Relaxed structures: F-43m AlP(110) on C2/m AlNbO4(20-1)

4 cells of AlP(110) on 3 of AlNbO4(20-1), with [1-11] along [132]; the film is strained by +3.1% and −4.4% in the plane and −0.3% along its normal. The learned potential PET-MAD placed the film on the substrate, for up to three pairs of terminations. DFT then relaxed up to 6 Å on each side of the interface, with the rest of the substrate held and the rest of the film rigid, and the same atoms of each slab alone.

The interface (64 Al, 24 Nb, 96 O and 40 P atoms), relaxed in r2SCAN+rVV10:
224
Lattice="5.6323 7.3836 0 -5.6323 7.3836 0 0 0 53.76" pbc="T T F"
O -3.754 5.112 6.539
O 0.001 5.112 6.539
O 3.756 5.112 6.539
Nb -1.876 5.038 7.258
Nb 1.879 5.038 7.258
Nb 0.002 12.422 7.258
O -1.877 3.496 8.155
O 1.877 3.496 8.155
O 0 10.88 8.155
O -1.881 6.371 8.42
O 1.874 6.371 8.42
O -0.003 13.755 8.42
O 0 1.669 9.088
O -1.877 9.052 9.088
O 1.878 9.052 9.088
Al -3.755 9.456 9.308
Al 0 9.456 9.308
Al 3.755 9.456 9.308
Al 0.001 0.053 9.988
Al -1.876 7.437 9.988
Al 1.879 7.437 9.988
O -3.754 7.761 10.187
O 0 7.761 10.187
O 3.755 7.761 10.187
O -1.878 2.94 10.896
O 1.877 2.94 10.896
O -1.878 5.833 10.94
O 1.877 5.833 10.94
O 0 10.323 10.896
O -0.001 13.217 10.94
O 0 0.974 11.778
O -1.878 8.357 11.778
O 1.877 8.357 11.778
Nb -1.877 4.42 12.037
Nb 1.878 4.42 12.037
Nb 0 11.804 12.037
Nb -3.755 8.455 12.328
Nb 0 8.455 12.328
Nb 3.754 8.455 12.328
O 0 4.503 12.598
O -1.877 11.887 12.598
O 1.877 11.887 12.598
O -3.755 7.04 13.425
O 0 7.04 13.425
O 3.755 7.04 13.425
O -1.877 2.557 13.454
O 1.877 2.557 13.454
O 0 9.941 13.454
O -1.877 5.062 14.127
O 1.877 5.062 14.127
O 0 12.446 14.127
Al -3.755 5.431 14.304
Al 0 5.431 14.304
Al 3.755 5.431 14.304
Al -1.877 3.363 15.111
Al 1.877 3.363 15.111
Al 0 10.747 15.111
O 0 3.732 15.288
O -1.877 11.116 15.288
O 1.877 11.116 15.288
O -3.755 6.237 15.961
O 0 6.237 15.961
O 3.755 6.237 15.961
O -3.755 9.138 15.99
O 0 9.138 15.99
O 3.755 9.138 15.99
O -1.877 4.29 16.818
O 1.877 4.29 16.818
O 0 11.674 16.818
Nb -3.755 7.725 17.094
Nb 0 7.725 17.094
Nb 3.755 7.725 17.094
Nb 0 4.408 17.371
Nb -1.877 11.792 17.371
Nb 1.877 11.792 17.371
O 0 0.459 17.646
O -1.877 7.843 17.646
O 1.877 7.843 17.646
O 0 2.995 18.474
O -3.755 5.896 18.503
O 0 5.896 18.503
O 3.755 5.896 18.503
O -1.877 10.379 18.474
O 1.877 10.379 18.474
O -3.755 8.401 19.176
O 0 8.401 19.176
O 3.755 8.401 19.176
Al 0 1.387 19.353
Al -1.877 8.77 19.353
Al 1.877 8.77 19.353
Al -3.755 6.702 20.161
Al 0 6.702 20.161
Al 3.755 6.702 20.161
O -1.877 7.071 20.337
O 1.877 7.071 20.337
O 0 14.455 20.337
O 0 2.193 21.01
O -3.755 5.094 21.039
O 0 5.094 21.039
O 3.755 5.094 21.039
O -1.877 9.576 21.01
O 1.877 9.576 21.01
O -3.761 7.623 21.869
O 0.003 7.635 21.854
O 3.759 7.611 21.885
Nb 0.012 3.681 22.14
Nb -1.874 11.065 22.141
Nb 1.859 11.064 22.14
Nb 0.003 0.329 22.439
Nb -1.875 7.735 22.402
Nb 1.873 7.721 22.419
O -1.88 3.759 22.671
O 1.885 3.798 22.695
O -0.008 11.201 22.693
O -1.863 6.292 23.451
O 1.849 6.316 23.527
O -1.866 9.238 23.533
O 0.018 1.802 23.588
O 1.847 9.201 23.563
O 0.018 13.719 23.595
O 1.876 11.746 24.249
O -0.006 4.366 24.254
O -1.876 11.8 24.286
Al -1.879 4.646 24.399
Al 1.864 4.719 24.488
Al 0.013 12.123 24.525
Al -1.883 10.116 25.119
Al 0.002 2.654 25.189
Al 1.877 10.051 25.162
O -1.869 3.03 25.348
O 1.855 3.098 25.376
O 0.006 10.508 25.397
O -1.992 5.665 25.896
O 1.948 5.765 26.066
O -1.929 8.665 26.137
O 0.015 13.221 26.231
O 1.898 8.61 26.294
O -0.002 1.219 26.442
Nb -1.846 7.08 26.945
Nb 1.768 7.092 27.233
Nb -0.011 14.509 27.448
O -0.119 6.993 27.636
O -3.447 7.03 28.027
O 3.712 7.06 28.226
P 1.351 5.257 29.581
P 1.325 8.754 29.642
P 0.841 1.532 29.711
P 0.822 12.481 29.653
Al -3.508 7 29.87
Al 2.895 7.014 29.909
Al 2.286 3.271 30.094
Al 2.262 10.749 30.105
Al -0.118 5.239 31.468
P -1.692 6.994 31.457
Al -0.136 8.761 31.505
P -1.625 3.418 31.656
P -1.623 10.592 31.664
Al -0.221 12.475 31.721
Al -0.233 1.529 31.751
P 4.1 6.997 31.85
P 1.139 5.149 33.525
Al -2.97 6.994 33.517
P 1.145 8.848 33.538
Al 2.569 6.995 33.625
P -4.427 8.845 33.614
Al -3.016 10.694 33.592
Al 2.619 10.694 33.59
P 1.199 12.534 33.604
Al -0.194 1.461 35.504
P -1.634 3.307 35.503
Al -0.194 5.152 35.504
P -1.634 6.999 35.503
P 3.998 6.999 35.503
Al -0.194 8.844 35.504
P -1.634 10.691 35.503
Al -0.194 12.536 35.504
P 1.182 5.153 37.43
Al -3.01 6.998 37.43
Al 2.622 6.998 37.43
P -4.45 8.845 37.43
P 1.182 8.845 37.43
Al -3.01 10.69 37.43
Al 2.622 10.69 37.43
P 1.182 12.537 37.43
Al -0.194 1.461 39.357
P -1.634 3.307 39.357
Al -0.194 5.152 39.357
P -1.634 6.999 39.357
P 3.998 6.999 39.357
Al -0.194 8.844 39.357
P -1.634 10.691 39.357
Al -0.194 12.536 39.357
P 1.182 5.153 41.283
Al -3.01 6.998 41.283
Al 2.622 6.998 41.283
P -4.45 8.845 41.283
P 1.182 8.845 41.283
Al -3.01 10.69 41.283
Al 2.622 10.69 41.283
P 1.182 12.537 41.283
Al -0.208 1.464 43.183
P -1.656 3.31 43.225
Al -0.208 5.155 43.183
P -1.656 7.001 43.225
P 3.976 7.002 43.225
Al -0.208 8.847 43.183
P -1.657 10.693 43.225
Al -0.208 12.539 43.183
P 1.181 5.153 45.11
P -4.451 8.845 45.11
P 1.181 8.845 45.11
P 1.181 12.536 45.11
Al -3.009 6.998 45.21
Al 2.623 6.998 45.21
Al -3.009 10.69 45.21
Al 2.623 10.69 45.21
Al -0.614 1.458 46.586
Al -0.614 5.15 46.586
Al -0.614 8.842 46.586
Al -0.614 12.534 46.586
P -1.783 3.303 47.227
P -1.783 6.995 47.227
P 3.85 6.995 47.227
P -1.783 10.687 47.227

The strained slab of F-43m AlP(110) alone (40 Al and 40 P atoms), relaxed in r2SCAN+rVV10:
80
Lattice="5.6323 7.3836 0 -5.6323 7.3836 0 0 0 30.72" pbc="T T F"
P 1.044 1.449 6.509
P 1.044 5.141 6.51
P 1.044 8.833 6.51
P 1.044 12.525 6.509
Al 2.222 3.295 7.148
Al -3.41 6.987 7.148
Al 2.222 6.987 7.148
Al 2.222 10.679 7.148
Al -0.176 1.45 8.528
Al -0.176 5.142 8.528
Al -0.176 8.833 8.528
Al -0.176 12.525 8.528
P -1.623 3.296 8.634
P -1.623 6.987 8.634
P 4.009 6.988 8.634
P -1.623 10.679 8.634
P 1.16 5.142 10.524
P -4.472 8.834 10.524
P 1.161 8.834 10.524
P 1.16 12.526 10.524
Al -3.017 6.988 10.567
Al 2.615 6.988 10.567
Al -3.018 10.68 10.567
Al 2.615 10.68 10.567
Al -0.189 1.449 12.474
P -1.629 3.296 12.474
Al -0.189 5.141 12.474
P -1.629 6.987 12.474
P 4.003 6.987 12.474
Al -0.189 8.833 12.474
P -1.629 10.679 12.474
Al -0.189 12.524 12.474
P 1.187 5.142 14.4
Al -3.005 6.987 14.401
Al 2.627 6.987 14.401
P -4.446 8.833 14.4
P 1.187 8.833 14.4
Al -3.005 10.679 14.401
Al 2.627 10.679 14.401
P 1.187 12.525 14.4
Al -0.189 1.449 16.327
P -1.629 3.296 16.327
Al -0.189 5.141 16.327
P -1.629 6.987 16.327
P 4.003 6.987 16.327
Al -0.189 8.833 16.327
P -1.629 10.679 16.327
Al -0.189 12.524 16.327
P 1.187 5.142 18.254
Al -3.005 6.987 18.254
Al 2.627 6.987 18.254
P -4.446 8.833 18.254
P 1.187 8.833 18.254
Al -3.005 10.679 18.254
Al 2.627 10.679 18.254
P 1.187 12.525 18.254
Al -0.204 1.452 20.154
P -1.652 3.298 20.195
Al -0.204 5.144 20.154
P -1.652 6.99 20.195
P 3.98 6.99 20.195
Al -0.204 8.836 20.154
P -1.652 10.682 20.195
Al -0.204 12.527 20.154
P 1.186 5.141 22.081
P -4.446 8.833 22.081
P 1.186 8.833 22.081
P 1.186 12.525 22.081
Al -3.004 6.986 22.181
Al 2.628 6.986 22.181
Al -3.004 10.678 22.181
Al 2.628 10.678 22.181
Al -0.609 1.447 23.557
Al -0.609 5.138 23.557
Al -0.609 8.83 23.557
Al -0.609 12.522 23.557
P -1.778 3.292 24.198
P -1.778 6.983 24.198
P 3.854 6.983 24.198
P -1.778 10.675 24.198
